Relaxed structures: P63/mcm Ti5Si3(0001) on P42/nmc ZrO2(101)

1 cell of Ti5Si3(0001) on 2 of ZrO2(101), with [2-1-10] along [010]; the film is strained by −1.9% and −3.3% in the plane and +1.2% along its normal. The learned potential PET-MAD placed the film on the substrate, for up to three pairs of terminations. DFT then relaxed up to 6 Å on each side of the interface, with the rest of the substrate held and the rest of the film rigid, and the same atoms of each slab alone.

The interface (56 O, 15 Si, 25 Ti and 28 Zr atoms), relaxed in r2SCAN+rVV10:
124
Lattice="-7.1917 0 0 -3.5958 -6.3232 0 0 0 46.08" pbc="T T F"
O -5.413 -0.567 6.803
O -1.818 -0.567 6.803
O -7.19 -4.065 7.019
O -3.594 -4.065 7.019
Zr -8.994 -5.008 7.633
Zr -5.399 -5.008 7.633
Zr -7.173 -1.747 7.749
Zr -3.577 -1.747 7.749
O -5.387 -2.622 8.322
O -1.791 -2.622 8.322
O -7.2 -6.211 8.581
O -3.604 -6.211 8.581
O -8.995 -4.787 9.717
O -5.399 -4.787 9.717
O -7.187 -2.025 9.985
O -3.591 -2.025 9.985
Zr -7.19 -6.034 10.632
Zr -3.594 -6.034 10.632
Zr -5.392 -2.908 10.578
Zr -1.796 -2.908 10.578
O -5.393 -0.58 11.204
O -1.797 -0.58 11.204
O -7.193 -4.152 11.484
O -3.597 -4.152 11.484
O -5.394 -2.713 12.667
O -1.798 -2.713 12.667
O -7.192 -6.301 12.962
O -3.596 -6.301 12.962
Zr -7.192 -3.995 13.554
Zr -3.596 -3.995 13.554
Zr -5.394 -0.834 13.554
Zr -1.798 -0.834 13.554
O -8.99 -4.852 14.146
O -5.394 -4.852 14.146
O -7.192 -2.117 14.441
O -3.596 -2.117 14.441
O -5.394 -0.668 15.625
O -1.798 -0.668 15.625
O -7.192 -4.256 15.92
O -3.596 -4.256 15.92
Zr -8.99 -5.112 16.512
Zr -5.394 -5.112 16.512
Zr -7.192 -1.951 16.512
Zr -3.596 -1.951 16.512
O -5.394 -2.807 17.104
O -1.798 -2.807 17.104
O -7.192 -0.072 17.399
O -3.596 -0.072 17.399
O -8.99 -4.946 18.583
O -5.394 -4.946 18.583
O -7.192 -2.211 18.878
O -3.596 -2.211 18.878
Zr -7.192 -6.229 19.47
Zr -3.596 -6.229 19.47
Zr -5.394 -3.067 19.47
Zr -1.798 -3.067 19.47
O -5.394 -0.762 20.062
O -1.798 -0.762 20.062
O -7.192 -4.35 20.357
O -3.596 -4.35 20.357
O -5.415 -2.89 21.543
O -1.697 -2.871 21.521
O -3.653 -0.157 21.833
O -7.164 -0.197 21.889
Zr -3.65 -4.252 22.407
Zr -7.237 -4.21 22.387
Zr -5.387 -1.045 22.446
Zr -1.843 -0.974 22.502
O -5.439 -5.11 22.808
O -9.025 -4.953 23.158
O -3.516 -2.339 23.198
O -7.147 -2.37 23.41
O -5.129 -0.817 24.507
O -1.876 -0.787 24.636
O -3.86 -4.442 24.84
O -7.102 -4.704 25.149
Zr -3.73 -2.23 25.229
Zr -7.29 -2.207 25.411
Zr -9.142 -5.248 25.501
O -1.893 -3.12 25.771
Zr -5.364 -5.373 25.895
O -5.481 -2.861 26.175
O -6.969 -0.366 26.269
O -3.353 -1.217 27.026
Ti -5.497 -1.234 27.581
Ti -2.18 -2.869 27.761
Si -8.566 -5.167 28.44
Ti -2.94 -0.435 28.918
Ti -6.521 -3.671 29.048
Si -7.777 -1.412 29.061
Ti -3.935 -5.178 29.244
Si -4.215 -2.698 29.386
Ti -5.593 -0.752 30.224
Ti -1.946 -3.267 30.314
Si -6.984 -2.656 31.52
Si -3.412 -1.366 31.463
Ti -7.298 -5.17 31.636
Si -9.951 -5.189 31.738
Ti -4.691 -3.611 31.738
Ti -1.095 -0.434 31.651
Ti -1.978 -3.042 32.904
Ti -5.551 -0.974 32.904
Si -8.41 -5.166 34.206
Ti -3.814 -5.172 34.209
Ti -6.471 -3.591 34.206
Si -4.161 -2.677 34.209
Si -7.757 -1.333 34.207
Ti -2.879 -0.416 34.208
Ti -1.974 -3.064 35.498
Ti -5.572 -0.946 35.498
Si -9.907 -5.167 36.796
Ti -7.314 -5.166 36.755
Ti -4.666 -3.593 36.761
Si -6.987 -2.671 36.795
Si -3.39 -1.337 36.789
Ti -1.072 -0.414 36.759
Ti -1.981 -3.053 38.199
Ti -5.571 -0.957 38.2
Ti -3.861 -5.165 39.195
Ti -6.455 -3.626 39.22
Ti -2.859 -0.381 39.216
Si -8.409 -5.166 39.293
Si -4.167 -2.689 39.341
Si -7.762 -1.319 39.332

The strained slab of P63/mcm Ti5Si3(0001) alone (15 Si and 25 Ti atoms), relaxed in r2SCAN+rVV10:
40
Lattice="-7.1917 0 0 -3.5958 -6.3232 0 0 0 25.6" pbc="T T F"
Ti -1.934 -3.04 6.982
Ti -5.534 -0.94 6.982
Si -8.397 -5.151 8.171
Si -4.122 -2.654 8.18
Si -7.717 -1.326 8.183
Ti -3.779 -5.151 8.502
Ti -6.447 -3.573 8.481
Ti -2.853 -0.41 8.481
Ti -1.944 -3.051 9.551
Ti -5.539 -0.926 9.55
Si -9.892 -5.15 10.916
Ti -7.298 -5.15 10.891
Ti -4.633 -3.568 10.896
Si -6.95 -2.662 10.909
Si -3.354 -1.314 10.909
Ti -1.038 -0.407 10.896
Ti -1.944 -3.047 12.175
Ti -5.539 -0.93 12.176
Ti -3.782 -5.155 13.472
Si -8.378 -5.149 13.469
Ti -6.439 -3.574 13.47
Si -4.129 -2.66 13.472
Si -7.725 -1.316 13.47
Ti -2.847 -0.399 13.471
Ti -1.942 -3.047 14.762
Ti -5.54 -0.929 14.761
Ti -7.282 -5.149 16.018
Ti -4.634 -3.576 16.024
Ti -1.04 -0.397 16.022
Si -9.875 -5.15 16.059
Si -6.955 -2.654 16.058
Si -3.358 -1.32 16.052
Ti -1.949 -3.036 17.462
Ti -5.539 -0.94 17.463
Ti -3.829 -5.148 18.458
Ti -6.423 -3.609 18.483
Ti -2.827 -0.364 18.479
Si -8.377 -5.149 18.556
Si -4.135 -2.672 18.604
Si -7.73 -1.302 18.595

The interface (56 O, 15 Si, 25 Ti and 28 Zr atoms), relaxed in r2SCAN+rVV10:
124
Lattice="-7.1917 0 0 -3.5958 -6.3232 0 0 0 48" pbc="T T F"
O -5.413 -0.567 7.42
O -1.818 -0.567 7.42
O -7.19 -4.065 7.635
O -3.594 -4.065 7.635
Zr -8.994 -5.008 8.249
Zr -5.399 -5.008 8.249
Zr -7.173 -1.747 8.366
Zr -3.577 -1.747 8.366
O -5.387 -2.622 8.938
O -1.791 -2.622 8.938
O -7.2 -6.211 9.197
O -3.604 -6.211 9.197
O -8.995 -4.787 10.333
O -5.399 -4.787 10.333
O -7.187 -2.025 10.601
O -3.591 -2.025 10.601
Zr -7.19 -6.034 11.248
Zr -3.594 -6.034 11.248
Zr -5.392 -2.908 11.194
Zr -1.796 -2.908 11.194
O -5.393 -0.58 11.82
O -1.797 -0.58 11.82
O -7.193 -4.152 12.1
O -3.597 -4.152 12.1
O -5.394 -2.713 13.283
O -1.798 -2.713 13.283
O -7.192 -6.301 13.578
O -3.596 -6.301 13.578
Zr -7.192 -3.995 14.17
Zr -3.596 -3.995 14.17
Zr -5.394 -0.834 14.17
Zr -1.798 -0.834 14.17
O -8.99 -4.852 14.762
O -5.394 -4.852 14.762
O -7.192 -2.117 15.057
O -3.596 -2.117 15.057
O -5.394 -0.668 16.241
O -1.798 -0.668 16.241
O -7.192 -4.256 16.536
O -3.596 -4.256 16.536
Zr -8.99 -5.112 17.128
Zr -5.394 -5.112 17.128
Zr -7.192 -1.951 17.128
Zr -3.596 -1.951 17.128
O -5.394 -2.807 17.72
O -1.798 -2.807 17.72
O -7.192 -0.072 18.015
O -3.596 -0.072 18.015
O -8.99 -4.946 19.199
O -5.394 -4.946 19.199
O -7.192 -2.211 19.494
O -3.596 -2.211 19.494
Zr -7.192 -6.229 20.086
Zr -3.596 -6.229 20.086
Zr -5.394 -3.067 20.086
Zr -1.798 -3.067 20.086
O -5.394 -0.762 20.678
O -1.798 -0.762 20.678
O -7.192 -4.35 20.972
O -3.596 -4.35 20.972
O -1.76 -2.851 22.148
O -5.345 -2.899 22.187
O -3.565 -0.272 22.432
O -7.27 -0.177 22.45
Zr -7.259 -4.15 22.999
Zr -5.44 -0.951 23.023
Zr -3.621 -4.212 23.063
Zr -1.823 -1.052 23.1
O -9 -5.103 23.225
O -5.493 -5.072 23.687
O -7.152 -2.245 23.93
O -3.402 -2.406 24.079
O -5.123 -0.663 25.059
O -3.527 -4.884 25.26
O -7.477 -4.426 25.306
O -1.71 -0.904 25.427
Zr -5.517 -5.109 25.839
Zr -7.321 -2.41 25.955
Zr -3.744 -1.867 26.05
Zr -9.118 -5.356 26.338
O -5.37 -3.108 26.256
O -2.083 -3.07 26.847
O -6.951 -6.212 27.065
O -6.687 -0.824 27.144
Ti -1.644 -1.02 27.73
Si -4.444 -5.177 28.796
Ti -2.434 -3.644 28.884
Ti -7.123 -5.4 29.026
Ti -6.178 -0.569 29.041
Si -7.367 -2.849 29.271
Si -3.84 -1.551 29.275
Ti -5.201 -3.342 30.248
Ti -1.573 -0.916 30.293
Si -3.029 -2.787 31.48
Si -6.617 -1.508 31.547
Ti -3.355 -5.311 31.603
Si -5.983 -5.295 31.705
Ti -7.933 -3.744 31.692
Ti -4.314 -0.553 31.696
Ti -5.179 -3.185 32.899
Ti -1.608 -1.109 32.892
Ti -7.036 -5.314 34.208
Si -4.44 -5.309 34.205
Ti -2.501 -3.734 34.206
Si -7.383 -2.82 34.208
Si -3.787 -1.476 34.207
Ti -6.101 -0.558 34.208
Ti -5.196 -3.207 35.492
Ti -1.603 -1.088 35.494
Si -5.948 -5.293 36.763
Ti -3.355 -5.314 36.787
Ti -7.893 -3.726 36.79
Si -3.031 -2.824 36.769
Si -6.596 -1.484 36.76
Ti -4.289 -0.559 36.781
Ti -1.601 -1.088 38.07
Ti -5.205 -3.202 38.199
Ti -7.073 -5.323 39.165
Ti -2.474 -3.751 39.185
Ti -6.096 -0.518 39.177
Si -4.474 -5.312 39.423
Si -3.77 -1.492 39.435
Si -7.373 -2.789 39.455
Ti -1.602 -1.076 40.612

The strained slab of P63/mcm Ti5Si3(0001) alone (15 Si and 25 Ti atoms), relaxed in r2SCAN+rVV10:
40
Lattice="-7.1917 0 0 -3.5958 -6.3232 0 0 0 25.92" pbc="T T F"
Ti -1.594 -1.068 6.528
Si -7.37 -2.819 7.65
Si -4.433 -5.286 7.695
Si -3.79 -1.461 7.683
Ti -7.026 -5.311 8.008
Ti -2.493 -3.699 7.981
Ti -6.115 -0.551 7.989
Ti -5.202 -3.191 8.933
Ti -1.586 -1.08 9.068
Si -5.938 -5.279 10.397
Ti -3.352 -5.305 10.372
Ti -7.883 -3.707 10.364
Si -3.025 -2.813 10.388
Si -6.585 -1.472 10.404
Ti -4.274 -0.552 10.373
Ti -5.191 -3.195 11.672
Ti -1.596 -1.078 11.659
Ti -7.029 -5.303 12.964
Si -4.434 -5.297 12.961
Ti -2.494 -3.722 12.962
Si -7.376 -2.808 12.964
Si -3.781 -1.464 12.963
Ti -6.094 -0.547 12.964
Ti -5.19 -3.195 14.248
Ti -1.596 -1.077 14.25
Si -5.942 -5.281 15.518
Ti -3.349 -5.302 15.543
Ti -7.887 -3.715 15.546
Si -3.025 -2.812 15.525
Si -6.589 -1.472 15.516
Ti -4.283 -0.547 15.537
Ti -1.595 -1.076 16.826
Ti -5.199 -3.19 16.954
Ti -7.066 -5.311 17.921
Ti -2.467 -3.739 17.941
Ti -6.089 -0.506 17.933
Si -4.467 -5.3 18.179
Si -7.367 -2.777 18.211
Si -3.764 -1.481 18.191
Ti -1.596 -1.064 19.368

The interface (56 O, 15 Si, 25 Ti and 28 Zr atoms), relaxed in r2SCAN+rVV10:
124
Lattice="-7.1917 0 0 -3.5958 -6.3232 0 0 0 46.08" pbc="T T F"
O -5.413 -0.567 6.575
O -1.818 -0.567 6.575
O -7.19 -4.065 6.791
O -3.594 -4.065 6.791
Zr -8.994 -5.008 7.404
Zr -5.399 -5.008 7.404
Zr -7.173 -1.747 7.521
Zr -3.577 -1.747 7.521
O -5.387 -2.622 8.093
O -1.791 -2.622 8.093
O -7.2 -6.211 8.352
O -3.604 -6.211 8.352
O -8.995 -4.787 9.489
O -5.399 -4.787 9.489
O -7.187 -2.025 9.757
O -3.591 -2.025 9.757
Zr -5.392 -2.908 10.349
Zr -1.796 -2.908 10.349
Zr -7.19 -6.034 10.404
Zr -3.594 -6.034 10.404
O -5.393 -0.58 10.976
O -1.797 -0.58 10.976
O -7.193 -4.152 11.255
O -3.597 -4.152 11.255
O -5.394 -2.713 12.439
O -1.798 -2.713 12.439
O -7.192 -6.301 12.734
O -3.596 -6.301 12.734
Zr -7.192 -3.995 13.326
Zr -3.596 -3.995 13.326
Zr -5.394 -0.834 13.326
Zr -1.798 -0.834 13.326
O -8.99 -4.852 13.918
O -5.394 -4.852 13.918
O -7.192 -2.117 14.212
O -3.596 -2.117 14.212
O -5.394 -0.668 15.396
O -1.798 -0.668 15.396
O -7.192 -4.256 15.691
O -3.596 -4.256 15.691
Zr -8.99 -5.112 16.283
Zr -5.394 -5.112 16.283
Zr -7.192 -1.951 16.283
Zr -3.596 -1.951 16.283
O -5.394 -2.807 16.875
O -1.798 -2.807 16.875
O -7.192 -0.072 17.17
O -3.596 -0.072 17.17
O -8.99 -4.946 18.354
O -5.394 -4.946 18.354
O -7.192 -2.211 18.649
O -3.596 -2.211 18.649
Zr -7.192 -6.229 19.241
Zr -3.596 -6.229 19.241
Zr -5.394 -3.067 19.241
Zr -1.798 -3.067 19.241
O -5.394 -0.762 19.833
O -1.798 -0.762 19.833
O -7.192 -4.35 20.128
O -3.596 -4.35 20.128
O -5.484 -2.864 21.318
O -1.753 -2.884 21.315
O -3.56 -0.206 21.588
O -7.208 -0.195 21.742
Zr -7.161 -4.14 22.108
Zr -3.579 -4.307 22.229
Zr -1.817 -1.063 22.256
Zr -5.314 -0.959 22.357
O -8.907 -5.067 22.649
O -5.488 -5.025 22.94
O -3.652 -2.384 23.001
O -7.22 -2.392 23.277
O -2.024 -0.922 24.308
O -4.972 -0.652 24.446
O -3.488 -4.619 24.453
Zr -3.635 -2.305 25.018
Zr -5.241 -5.432 25.216
O -5.424 -3.194 25.191
Zr -7.241 -2.382 25.334
O -1.864 -3.194 25.573
Zr -9.149 -5.327 25.726
O -7.148 -4.843 25.828
O -7.152 -0.439 25.961
O -2.276 -0.489 26.963
Si -4.282 -4.158 27.711
Ti -6.677 -5.155 27.877
Ti -0.451 -0.406 27.936
Si -5.033 -0.369 28.239
Si -7.857 -2.885 28.291
Ti -2.934 -1.792 28.253
Ti -9.461 -4.544 29.149
Ti -5.575 -2.584 29.134
Ti -4.824 -5.141 30.422
Si -7.166 -4.196 30.408
Si -6.452 -0.405 30.41
Ti -3.873 -0.366 30.62
Si -3.536 -2.873 30.669
Ti -1.224 -1.932 30.656
Ti -9.303 -4.649 31.822
Ti -5.761 -2.497 31.822
Ti -6.631 -5.16 33.137
Si -4.322 -4.246 33.139
Si -7.918 -2.902 33.138
Ti -3.04 -1.985 33.138
Si -4.975 -0.412 33.136
Ti -0.379 -0.418 33.139
Ti -9.328 -4.633 34.427
Ti -5.733 -2.515 34.426
Ti -4.83 -5.16 35.723
Si -7.145 -4.245 35.686
Si -3.549 -2.902 35.685
Ti -1.236 -1.988 35.722
Si -6.487 -0.413 35.683
Ti -3.891 -0.413 35.724
Ti -9.33 -4.634 37.039
Ti -5.735 -2.515 37.04
Ti -6.628 -5.175 38.134
Ti -3.033 -1.976 38.135
Ti -0.394 -0.413 38.121
Si -4.313 -4.228 38.391
Si -7.909 -2.921 38.392
Si -5.004 -0.413 38.389
Ti -9.327 -4.632 39.605
Ti -5.733 -2.518 39.606

The strained slab of P63/mcm Ti5Si3(0001) alone (15 Si and 25 Ti atoms), relaxed in r2SCAN+rVV10:
40
Lattice="-7.1917 0 0 -3.5958 -6.3232 0 0 0 25.6" pbc="T T F"
Si -4.207 -4.372 6.911
Si -7.801 -2.951 6.929
Si -4.818 -0.499 6.97
Ti -6.516 -5.233 7.148
Ti -2.919 -2.088 7.154
Ti -7.429 -0.499 7.171
Ti -9.202 -4.705 8.106
Ti -5.595 -2.619 8.106
Si -6.333 -0.5 9.548
Ti -4.694 -5.248 9.568
Si -7.019 -4.323 9.55
Si -3.422 -2.998 9.559
Ti -8.29 -2.072 9.574
Ti -3.754 -0.499 9.578
Ti -9.198 -4.721 10.838
Ti -5.605 -2.603 10.838
Ti -6.501 -5.247 12.135
Si -4.191 -4.334 12.137
Si -7.787 -2.99 12.136
Ti -2.909 -2.072 12.137
Ti -7.44 -0.505 12.137
Si -4.844 -0.499 12.134
Ti -9.197 -4.72 13.426
Ti -5.602 -2.602 13.425
Ti -4.699 -5.248 14.721
Si -7.014 -4.333 14.685
Si -3.418 -2.99 14.684
Ti -8.297 -2.075 14.721
Si -6.356 -0.501 14.681
Ti -3.76 -0.5 14.723
Ti -9.199 -4.721 16.038
Ti -5.604 -2.602 16.038
Ti -6.497 -5.262 17.132
Ti -2.902 -2.063 17.134
Ti -7.454 -0.501 17.119
Si -4.182 -4.315 17.389
Si -7.778 -3.008 17.39
Si -4.873 -0.5 17.387
Ti -9.196 -4.72 18.604
Ti -5.602 -2.606 18.605
